Relaxed surfaces of MnAl2Ge (Cmcm)

Miller indices refer to the conventional cell with roughly a = 3.8 Å, b = 7.8 Å, c = 7.9 Å. A slab's termination, or an adsorbate's site, needn't be the most stable one. Unless it was free, the lattice is the bulk crystal's, which may come from another functional.

A (010) slab (8 Al, 4 Ge and 4 Mn atoms), relaxed in RPBE:
16
Lattice="3.8514 0 0 0 8.0309 0 0 0 22.1858" pbc="T T F"
Ge 1.926 6.023 7.431
Al 0 0.621 8.483
Al 0 3.395 8.483
Mn 0 6.023 8.7
Mn 1.926 2.008 9.655
Al 1.926 4.578 9.818
Al 1.926 7.468 9.818
Ge 0 2.008 11.1
Ge 0 6.023 11.086
Al 1.926 0.563 12.368
Al 1.926 3.453 12.368
Mn 1.926 6.023 12.531
Mn 0 2.008 13.487
Al 0 4.636 13.703
Al 0 7.411 13.703
Ge 1.926 2.008 14.755

A (010) slab with O added as an adsorbate (16 Al, 8 Ge, 8 Mn and 1 O atoms, net moment 1.5 μB), relaxed in RPBE with the first 18 atoms held:
33
Lattice="7.7029 0 0 0 8.0309 0 0 0 22.1858" pbc="T T F"
Ge 1.926 6.023 6.181
Ge 5.777 6.023 6.181
Al 0 0.621 7.233
Al 3.851 0.621 7.233
Al 0 3.395 7.233
Al 3.851 3.395 7.233
Mn 0 6.023 7.45
Mn 3.851 6.023 7.45
Mn 1.926 2.008 8.405
Mn 5.777 2.008 8.405
Al 1.926 4.578 8.568
Al 5.777 4.578 8.568
Al 1.926 7.468 8.568
Al 5.777 7.468 8.568
Ge 0 6.023 9.836
Ge 3.851 6.023 9.836
Ge 0 2.008 9.85
Ge 3.851 2.008 9.85
Al 1.902 0.6 11.019
Al 1.902 3.416 11.019
Al 5.781 0.577 11.128
Al 5.781 3.438 11.128
Mn 1.956 6.023 11.205
Mn 5.718 6.023 11.491
Mn 3.83 2.008 12.237
Mn 7.682 2.008 12.235
Al 3.701 4.59 12.43
Al 3.701 7.456 12.43
Al 0.185 4.623 12.55
Al 0.185 7.424 12.55
O 6.874 6.023 13.171
Ge 1.903 2.008 13.483
Ge 5.753 2.008 13.513

A (010) slab with CO added as an adsorbate (16 Al, 1 C, 8 Ge, 8 Mn and 1 O atoms, net moment 0.1 μB), relaxed in RPBE with the first 18 atoms held:
34
Lattice="7.7029 0 0 0 8.0309 0 0 0 22.1858" pbc="T T F"
Ge 1.926 6.023 6.181
Ge 5.777 6.023 6.181
Al 0 0.621 7.233
Al 3.851 0.621 7.233
Al 0 3.395 7.233
Al 3.851 3.395 7.233
Mn 0 6.023 7.45
Mn 3.851 6.023 7.45
Mn 1.926 2.008 8.405
Mn 5.777 2.008 8.405
Al 1.926 4.578 8.568
Al 5.777 4.578 8.568
Al 1.926 7.468 8.568
Al 5.777 7.468 8.568
Ge 0 6.023 9.836
Ge 3.851 6.023 9.836
Ge 0 2.008 9.85
Ge 3.851 2.008 9.85
Al 5.777 0.613 11.038
Al 5.777 3.402 11.039
Al 1.926 0.581 11.127
Al 1.926 3.434 11.128
Mn 5.777 6.023 11.303
Mn 1.926 6.023 11.561
Mn 0.002 2.007 12.229
Mn 3.85 2.007 12.229
Al 3.952 4.586 12.421
Al 7.602 4.586 12.421
Al 3.952 7.46 12.42
Al 7.603 7.46 12.42
C 1.925 6.022 13.349
Ge 1.926 2.008 13.493
Ge 5.777 2.007 13.474
O 1.924 6.021 14.55

A (010) slab (16 Al, 8 Ge and 8 Mn atoms), relaxed in r2SCAN:
32
Lattice="3.8198 0 0 0 7.9556 0 0 0 29.9761" pbc="T T F"
Ge 1.91 5.967 7.421
Al 0 0.641 8.513
Al 0 3.337 8.513
Mn 0 5.967 8.711
Mn 1.91 1.989 9.656
Al 1.91 4.543 9.804
Al 1.91 7.39 9.804
Ge 0 1.989 11.095
Ge 0 5.967 11.086
Al 1.91 0.591 12.314
Al 1.91 3.387 12.314
Mn 1.91 5.967 12.562
Mn 0 1.989 13.515
Al 0 4.568 13.742
Al 0 7.366 13.742
Ge 1.91 1.989 14.994
Ge 1.91 5.967 14.982
Al 0 0.59 16.235
Al 0 3.388 16.235
Mn 0 5.967 16.462
Mn 1.91 1.989 17.414
Al 1.91 4.569 17.662
Al 1.91 7.364 17.662
Ge 0 1.989 18.89
Ge 0 5.967 18.881
Al 1.91 0.566 20.172
Al 1.91 3.412 20.172
Mn 1.91 5.967 20.321
Mn 0 1.989 21.266
Al 0 4.618 21.463
Al 0 7.315 21.463
Ge 1.91 1.989 22.555

A (010) slab with F added as an adsorbate (32 Al, 1 F, 16 Ge and 16 Mn atoms, net moment 0.5 μB), relaxed in r2SCAN with the first 34 atoms held:
65
Lattice="7.6395 0 0 0 7.9556 0 0 0 29.9761" pbc="T T F"
Ge 1.91 5.967 6.171
Ge 5.73 5.967 6.171
Al 0 0.641 7.263
Al 3.82 0.641 7.263
Al 0 3.337 7.263
Al 3.82 3.337 7.263
Mn 0 5.967 7.461
Mn 3.82 5.967 7.461
Mn 1.91 1.989 8.406
Mn 5.73 1.989 8.406
Al 1.91 4.543 8.554
Al 5.73 4.543 8.554
Al 1.91 7.39 8.554
Al 5.73 7.39 8.554
Ge 0 1.989 9.845
Ge 3.82 1.989 9.845
Ge 0 5.967 9.836
Ge 3.82 5.967 9.836
Al 1.91 0.591 11.064
Al 5.73 0.591 11.064
Al 1.91 3.387 11.064
Al 5.73 3.387 11.064
Mn 1.91 5.967 11.312
Mn 5.73 5.967 11.312
Mn 0 1.989 12.265
Mn 3.82 1.989 12.265
Al 0 4.568 12.492
Al 3.82 4.568 12.492
Al 0 7.366 12.492
Al 3.82 7.366 12.492
Ge 1.91 1.989 13.744
Ge 5.73 1.989 13.744
Ge 1.91 5.967 13.732
Ge 5.73 5.967 13.732
Al 0.001 0.589 14.984
Al 3.819 0.589 14.993
Al 0.001 3.388 14.984
Al 3.819 3.389 14.993
Mn 0 5.967 15.186
Mn 3.82 5.967 15.2
Mn 1.904 1.989 16.169
Mn 5.736 1.989 16.172
Al 1.906 4.561 16.437
Al 5.733 4.562 16.434
Al 1.906 7.373 16.437
Al 5.733 7.371 16.434
Ge 0 5.967 17.601
Ge 3.82 5.967 17.612
Ge 0.002 1.989 17.68
Ge 3.817 1.989 17.664
Al 1.875 0.55 18.981
Al 5.763 0.552 18.972
Al 1.875 3.428 18.981
Al 5.763 3.426 18.972
Mn 1.89 5.967 19.007
Mn 5.749 5.967 19.006
Mn 3.818 1.989 20.028
Mn 0.001 1.989 20.098
Al 3.823 4.642 20.215
Al 3.823 7.291 20.215
Al 7.634 4.65 20.412
Al 7.634 7.284 20.412
Ge 1.94 1.989 21.365
Ge 5.699 1.989 21.358
F 0.001 5.967 21.762

A (010) slab with F added as an adsorbate (32 Al, 1 F, 16 Ge and 16 Mn atoms, net moment 0.7 μB), relaxed in r2SCAN with the first 34 atoms held:
65
Lattice="7.6395 0 0 0 7.9556 0 0 0 29.9761" pbc="T T F"
Ge 1.91 5.967 6.171
Ge 5.73 5.967 6.171
Al 0 0.641 7.263
Al 3.82 0.641 7.263
Al 0 3.337 7.263
Al 3.82 3.337 7.263
Mn 0 5.967 7.461
Mn 3.82 5.967 7.461
Mn 1.91 1.989 8.406
Mn 5.73 1.989 8.406
Al 1.91 4.543 8.554
Al 5.73 4.543 8.554
Al 1.91 7.39 8.554
Al 5.73 7.39 8.554
Ge 0 1.989 9.845
Ge 3.82 1.989 9.845
Ge 0 5.967 9.836
Ge 3.82 5.967 9.836
Al 1.91 0.591 11.064
Al 5.73 0.591 11.064
Al 1.91 3.387 11.064
Al 5.73 3.387 11.064
Mn 1.91 5.967 11.312
Mn 5.73 5.967 11.312
Mn 0 1.989 12.265
Mn 3.82 1.989 12.265
Al 0 4.568 12.492
Al 3.82 4.568 12.492
Al 0 7.366 12.492
Al 3.82 7.366 12.492
Ge 1.91 1.989 13.744
Ge 5.73 1.989 13.744
Ge 1.91 5.967 13.732
Ge 5.73 5.967 13.732
Al 0 0.591 14.988
Al 3.82 0.588 14.99
Al 0 3.389 14.988
Al 3.82 3.385 14.978
Mn 0 5.974 15.216
Mn 3.82 5.97 15.207
Mn 1.907 1.995 16.16
Mn 5.733 1.995 16.16
Al 1.915 4.571 16.404
Al 5.724 4.571 16.404
Al 1.907 7.377 16.449
Al 5.733 7.377 16.45
Ge 3.82 1.905 17.638
Ge 0 5.933 17.637
Ge 3.82 5.964 17.626
Ge 0 1.833 17.654
Al 1.883 3.321 18.845
Al 5.757 3.321 18.845
Al 1.993 0.455 19.069
Al 5.647 0.455 19.07
Mn 1.926 5.895 19.075
Mn 5.714 5.895 19.075
Mn 0 1.917 20.027
Mn 3.82 1.953 20.014
Al 0 4.543 20.226
Al 3.82 4.509 20.161
Al 0 7.221 20.257
Al 3.819 7.22 20.654
Ge 1.919 2.026 21.324
Ge 5.721 2.028 21.324
F 3.82 6.978 22.31

A (010) slab (32 Al, 16 Ge and 16 Mn atoms), relaxed in r2SCAN with the first 34 atoms held:
64
Lattice="7.6395 0 0 0 7.9556 0 0 0 29.9761" pbc="T T F"
Ge 1.91 5.967 6.171
Ge 5.73 5.967 6.171
Al 0 0.641 7.263
Al 3.82 0.641 7.263
Al 0 3.337 7.263
Al 3.82 3.337 7.263
Mn 0 5.967 7.461
Mn 3.82 5.967 7.461
Mn 1.91 1.989 8.406
Mn 5.73 1.989 8.406
Al 1.91 4.543 8.554
Al 5.73 4.543 8.554
Al 1.91 7.39 8.554
Al 5.73 7.39 8.554
Ge 0 1.989 9.845
Ge 3.82 1.989 9.845
Ge 0 5.967 9.836
Ge 3.82 5.967 9.836
Al 1.91 0.591 11.064
Al 5.73 0.591 11.064
Al 1.91 3.387 11.064
Al 5.73 3.387 11.064
Mn 1.91 5.967 11.312
Mn 5.73 5.967 11.312
Mn 0 1.989 12.265
Mn 3.82 1.989 12.265
Al 0 4.568 12.492
Al 3.82 4.568 12.492
Al 0 7.366 12.492
Al 3.82 7.366 12.492
Ge 1.91 1.989 13.744
Ge 5.73 1.989 13.744
Ge 1.91 5.967 13.732
Ge 5.73 5.967 13.732
Al 0.001 0.59 14.985
Al 3.819 0.591 14.985
Al 0.001 3.388 14.985
Al 3.819 3.387 14.985
Mn 0 5.967 15.213
Mn 3.82 5.967 15.214
Mn 1.909 1.989 16.162
Mn 5.731 1.989 16.161
Al 1.911 4.569 16.412
Al 5.729 4.568 16.41
Al 1.911 7.364 16.412
Al 5.729 7.365 16.41
Ge 3.821 1.989 17.635
Ge 7.638 1.989 17.642
Ge -0.001 5.967 17.632
Ge 3.821 5.967 17.633
Al 1.912 0.566 18.923
Al 5.728 0.565 18.925
Al 1.912 3.412 18.923
Al 5.728 3.413 18.925
Mn 1.911 5.967 19.072
Mn 5.729 5.967 19.074
Mn 0 1.989 20.018
Mn 3.82 1.989 20.012
Al 0.001 4.616 20.215
Al 3.819 4.614 20.218
Al 0.001 7.318 20.215
Al 3.819 7.319 20.218
Ge 1.913 1.989 21.308
Ge 5.727 1.989 21.31

A (010) slab (16 Al, 8 Ge and 8 Mn atoms, net moment 1.5 μB), relaxed in r2SCAN with the first 12 atoms held:
32
Lattice="3.8198 0 0 0 7.9556 0 0 0 28.7261" pbc="T T F"
Al 1.91 0.593 12.313
Al 1.91 3.385 12.313
Mn 1.91 5.967 12.551
Mn 0 1.989 13.502
Al 0 4.57 13.74
Al 0 7.363 13.74
Ge 1.91 1.989 14.99
Ge 1.91 5.967 14.986
Al 0 0.593 16.236
Al 0 3.385 16.236
Mn 0 5.967 16.474
Mn 1.91 1.989 17.425
Ge 1.91 1.989 7.001
Ge 1.91 5.967 7.344
Al 0 0.552 8.141
Al 0 3.426 8.141
Mn 0 5.967 8.678
Mn 1.91 1.989 9.6
Al 1.91 4.54 9.786
Al 1.91 7.394 9.786
Ge 0 1.989 11.074
Ge 0 5.967 11.073
Al 1.91 4.561 17.683
Al 1.91 7.373 17.683
Ge 0 1.989 18.927
Ge 0 5.967 18.915
Al 1.91 0.591 20.191
Al 1.91 3.387 20.191
Mn 1.91 5.967 20.384
Mn 0 1.989 21.482
Al 0 4.653 21.605
Al 0 7.28 21.605

A (110) slab (32 Al, 16 Ge and 16 Mn atoms), relaxed in r2SCAN:
64
Lattice="7.9556 0 0 0 8.7265 0 0 0 28.0158" pbc="T T F"
Ge 5.967 3.359 7.025
Ge 5.967 7.722 7.025
Mn 5.967 1.176 8.137
Mn 5.967 5.539 8.137
Al 0.672 0.924 8.212
Al 3.306 0.924 8.212
Al 0.672 5.288 8.212
Al 3.306 5.288 8.212
Al 4.584 3.163 9.264
Al 7.349 3.163 9.264
Al 4.584 7.526 9.264
Al 7.349 7.526 9.264
Mn 1.989 3.1 9.376
Mn 1.989 7.463 9.376
Ge 5.967 0.75 10.573
Ge 1.989 0.891 10.563
Ge 5.967 5.113 10.573
Ge 1.989 5.254 10.563
Mn 5.967 2.937 11.65
Mn 5.967 7.3 11.65
Al 0.57 2.814 11.711
Al 3.408 2.814 11.711
Al 0.57 7.177 11.711
Al 3.408 7.177 11.711
Al 4.576 0.577 12.838
Al 7.357 0.577 12.838
Al 4.576 4.941 12.838
Al 7.357 4.941 12.838
Mn 1.989 0.332 12.907
Mn 1.989 4.695 12.907
Ge 1.989 2.498 13.981
Ge 5.967 2.518 14.035
Ge 1.989 6.861 13.981
Ge 5.967 6.881 14.035
Mn 5.967 0.321 15.108
Mn 5.967 4.684 15.108
Al 0.598 0.075 15.178
Al 3.379 0.075 15.178
Al 0.598 4.439 15.178
Al 3.379 4.439 15.178
Al 4.548 2.202 16.305
Al 7.386 2.202 16.305
Al 4.548 6.565 16.305
Al 7.386 6.565 16.305
Mn 1.989 2.079 16.366
Mn 1.989 6.442 16.366
Ge 1.989 4.266 17.442
Ge 1.989 8.629 17.442
Ge 5.967 4.125 17.453
Ge 5.967 8.489 17.453
Mn 5.967 1.916 18.639
Mn 5.967 6.279 18.639
Al 0.606 1.853 18.752
Al 3.372 1.853 18.752
Al 0.606 6.216 18.752
Al 3.372 6.216 18.752
Al 4.65 4.092 19.804
Al 7.284 4.092 19.804
Al 4.65 8.455 19.804
Al 7.284 8.455 19.804
Mn 1.989 3.84 19.879
Mn 1.989 8.203 19.879
Ge 1.989 1.657 20.991
Ge 1.989 6.02 20.991

A (130) slab (40 Al, 20 Ge and 20 Mn atoms), relaxed in r2SCAN:
80
Lattice="7.9556 0 0 0 13.888 0 0 0 23.206" pbc="T T F"
Ge 1.989 5.188 7.129
Ge 5.967 5.162 7.122
Ge 1.989 12.132 7.129
Ge 5.967 12.106 7.122
Mn 5.967 0.632 7.172
Al 4.607 2.935 7.229
Al 7.326 2.935 7.229
Mn 5.967 7.576 7.172
Al 4.607 9.879 7.229
Al 7.326 9.879 7.229
Al 0.657 0.482 7.275
Al 3.321 0.482 7.275
Mn 1.989 2.811 7.34
Al 0.657 7.426 7.275
Al 3.321 7.426 7.275
Mn 1.989 9.755 7.34
Al 4.589 6.162 9.308
Al 7.344 6.162 9.308
Al 4.589 13.106 9.308
Al 7.344 13.106 9.308
Ge 1.989 1.476 9.419
Mn 5.967 3.946 9.367
Ge 1.989 8.42 9.419
Mn 5.967 10.89 9.367
Ge 5.967 1.558 9.505
Al 0.589 3.785 9.498
Al 3.389 3.785 9.498
Mn 1.989 6.019 9.515
Ge 5.967 8.502 9.505
Al 0.589 10.729 9.498
Al 3.389 10.729 9.498
Mn 1.989 12.963 9.515
Mn 5.967 0.193 11.497
Mn 5.967 7.137 11.497
Al 0.585 0.046 11.579
Al 3.393 0.046 11.579
Al 4.563 2.466 11.627
Al 7.371 2.466 11.627
Ge 1.989 4.728 11.583
Ge 5.967 4.727 11.623
Al 0.585 6.99 11.579
Al 3.393 6.99 11.579
Al 4.563 9.41 11.627
Al 7.371 9.41 11.627
Ge 1.989 11.672 11.583
Ge 5.967 11.671 11.623
Mn 1.989 2.318 11.709
Mn 1.989 9.262 11.709
Ge 1.989 0.953 13.701
Mn 5.967 3.437 13.691
Al 4.567 5.671 13.708
Al 7.367 5.671 13.708
Ge 1.989 7.897 13.701
Mn 5.967 10.381 13.691
Al 4.567 12.615 13.708
Al 7.367 12.615 13.708
Ge 5.967 1.036 13.787
Mn 1.989 5.51 13.838
Ge 5.967 7.98 13.787
Mn 1.989 12.454 13.838
Al 0.612 3.294 13.898
Al 3.366 3.294 13.898
Al 0.612 10.238 13.898
Al 3.366 10.238 13.898
Al 4.635 2.03 15.931
Al 7.299 2.03 15.931
Mn 5.967 6.645 15.866
Al 4.635 8.974 15.931
Al 7.299 8.974 15.931
Mn 5.967 13.589 15.866
Mn 1.989 1.879 16.034
Al 0.629 6.521 15.977
Al 3.348 6.521 15.977
Mn 1.989 8.823 16.034
Al 0.629 13.465 15.977
Al 3.348 13.465 15.977
Ge 1.989 4.293 16.084
Ge 5.967 4.268 16.077
Ge 1.989 11.237 16.084
Ge 5.967 11.212 16.077

A (111) slab (32 Al, 16 Ge and 16 Mn atoms), relaxed in r2SCAN with the first 26 atoms held:
64
Lattice="8.7265 0 0 1.672 8.6653 0 0 0 26.3701" pbc="T T F"
Al 2.794 7.905 10.826
Al 7.157 7.905 10.826
Ge 5.201 6.158 11.349
Ge 9.564 6.158 11.349
Al 3.241 3.324 11.4
Al 7.604 3.324 11.4
Mn 1.336 1.568 11.945
Mn 5.699 1.568 11.945
Mn 3.027 5.736 12.328
Mn 7.391 5.736 12.328
Ge 3.525 1.146 12.924
Ge 7.889 1.146 12.924
Al 1.122 3.98 12.873
Al 5.485 3.98 12.873
Al 3.241 8.065 13.446
Al 7.604 8.065 13.446
Al 5.485 6.543 13.98
Al 9.849 6.543 13.98
Ge 3.529 4.797 14.502
Ge 7.892 4.797 14.502
Al 1.569 1.963 14.553
Al 5.932 1.963 14.553
Mn 4.027 0.207 15.098
Mn 8.39 0.207 15.098
Mn 1.355 4.375 15.481
Mn 5.719 4.375 15.481
Al 0.847 2.199 7.271
Al 5.21 2.199 7.271
Al 3.06 0.608 7.69
Al 7.424 0.608 7.69
Ge 2.629 7.589 8.058
Ge 6.992 7.589 8.058
Al 5.091 4.673 8.19
Al 9.454 4.673 8.19
Mn 2.988 2.975 8.675
Mn 7.351 2.975 8.675
Mn 4.823 7.131 9.124
Mn 9.186 7.131 9.124
Al 2.877 5.399 9.618
Al 7.241 5.399 9.618
Ge 0.834 2.526 9.824
Ge 5.198 2.526 9.824
Al 3.253 0.764 10.326
Al 7.616 0.764 10.326
Al 3.733 2.638 16.023
Al 8.096 2.638 16.023
Ge 3.538 8.524 16.071
Ge 7.902 8.524 16.071
Al 1.781 6.656 16.621
Al 6.144 6.656 16.621
Al 4.099 5.183 17.432
Al 8.462 5.183 17.432
Al 4.263 0.458 17.778
Al 8.626 0.458 17.778
Ge 2.022 3.7 17.856
Ge 6.385 3.7 17.856
Mn 3.918 7.524 18.263
Mn 8.281 7.524 18.263
Mn 4.233 2.874 18.621
Mn 8.596 2.874 18.621
Al 2.06 1.328 18.966
Al 6.423 1.328 18.966
Ge 1.718 6.973 19.259
Ge 6.081 6.973 19.259

A (111) slab (64 Al, 32 Ge and 32 Mn atoms), relaxed in r2SCAN:
128
Lattice="8.7265 0 0 3.344 17.3306 0 0 0 27.4258" pbc="T T F"
Al 2.519 10.869 7.295
Al 6.882 10.869 7.295
Al 4.724 9.286 7.717
Al 9.087 9.286 7.717
Ge 2.615 7.645 8.023
Ge 6.978 7.645 8.023
Ge 4.337 16.183 8.108
Ge 8.7 16.183 8.108
Al 6.759 13.345 8.163
Al 11.122 13.345 8.163
Al 5.011 4.66 8.486
Al 9.375 4.66 8.486
Mn 4.666 11.635 8.685
Mn 9.029 11.635 8.685
Mn 2.797 3.113 8.822
Mn 7.16 3.113 8.822
Mn 6.503 15.717 9.12
Mn 10.867 15.717 9.12
Mn 4.816 7.185 9.177
Mn 9.179 7.185 9.177
Ge 0.643 2.281 9.524
Ge 5.006 2.281 9.524
Al 2.821 5.525 9.641
Al 7.184 5.525 9.641
Al 4.534 14.051 9.627
Al 8.897 14.051 9.627
Ge 2.508 11.211 9.843
Ge 6.871 11.211 9.843
Al 2.942 0.757 9.917
Al 7.305 0.757 9.917
Al 4.9 9.479 10.35
Al 9.264 9.479 10.35
Al 4.236 16.586 10.726
Al 8.6 16.586 10.726
Al 2.752 7.975 10.768
Al 7.115 7.975 10.768
Ge 6.852 14.736 11.341
Ge 11.216 14.736 11.341
Al 3.374 3.329 11.406
Al 7.737 3.329 11.406
Ge 5.24 6.173 11.383
Ge 9.603 6.173 11.383
Al 4.882 12.034 11.402
Al 9.245 12.034 11.402
Mn 1.297 1.621 11.874
Mn 5.66 1.621 11.874
Mn 3.016 10.245 11.967
Mn 7.379 10.245 11.967
Mn 4.685 14.385 12.329
Mn 9.048 14.385 12.329
Mn 3.077 5.741 12.39
Mn 7.441 5.741 12.39
Ge 3.476 1.092 12.783
Ge 7.839 1.092 12.783
Al 1.168 4.005 12.895
Al 5.531 4.005 12.895
Ge 5.217 9.841 12.947
Ge 9.58 9.841 12.947
Al 2.769 12.634 12.884
Al 7.132 12.634 12.884
Al 3.276 8.077 13.439
Al 7.639 8.077 13.439
Al 4.89 16.714 13.356
Al 9.253 16.714 13.356
Al 7.123 15.196 13.987
Al 11.486 15.196 13.987
Al 5.508 6.559 14.07
Al 9.872 6.559 14.07
Al 1.524 1.938 14.53
Al 5.887 1.938 14.53
Al 3.266 10.64 14.542
Al 7.63 10.64 14.542
Ge 5.181 13.432 14.479
Ge 9.545 13.432 14.479
Ge 3.579 4.851 14.643
Ge 7.942 4.851 14.643
Mn 3.977 0.202 15.036
Mn 8.34 0.202 15.036
Mn 5.713 8.888 15.097
Mn 10.077 8.888 15.097
Mn 3.019 13.028 15.458
Mn 7.382 13.028 15.458
Mn 1.394 4.322 15.551
Mn 5.758 4.322 15.551
Al 3.681 2.614 16.02
Al 8.044 2.614 16.02
Al 5.516 11.239 16.024
Al 9.879 11.239 16.024
Ge 5.158 17.101 16.043
Ge 9.522 17.101 16.043
Ge 3.546 8.538 16.085
Ge 7.909 8.538 16.085
Al 1.799 6.688 16.699
Al 6.162 6.688 16.699
Al 3.283 15.298 16.658
Al 7.646 15.298 16.658
Al 5.498 13.794 17.076
Al 9.861 13.794 17.076
Al 4.113 5.186 17.509
Al 8.476 5.186 17.509
Ge 3.527 12.063 17.583
Ge 7.891 12.063 17.583
Al 4.234 0.418 17.785
Al 8.597 0.418 17.785
Al 5.865 9.223 17.799
Al 10.228 9.223 17.799
Ge 2.048 3.662 17.902
Ge 6.412 3.662 17.902
Mn 5.582 16.089 18.249
Mn 9.945 16.089 18.249
Mn 3.895 7.556 18.306
Mn 8.258 7.556 18.306
Mn 4.257 2.83 18.604
Mn 8.62 2.83 18.604
Mn 5.733 11.639 18.741
Mn 10.096 11.639 18.741
Al 2.043 1.283 18.94
Al 6.406 1.283 18.94
Ge 1.698 7.091 19.317
Ge 6.062 7.091 19.317
Al 3.64 9.928 19.262
Al 8.003 9.928 19.262
Ge 3.42 15.628 19.403
Ge 7.783 15.628 19.403
Al 5.675 13.988 19.709
Al 10.038 13.988 19.709
Al 3.516 12.405 20.131
Al 7.88 12.405 20.131
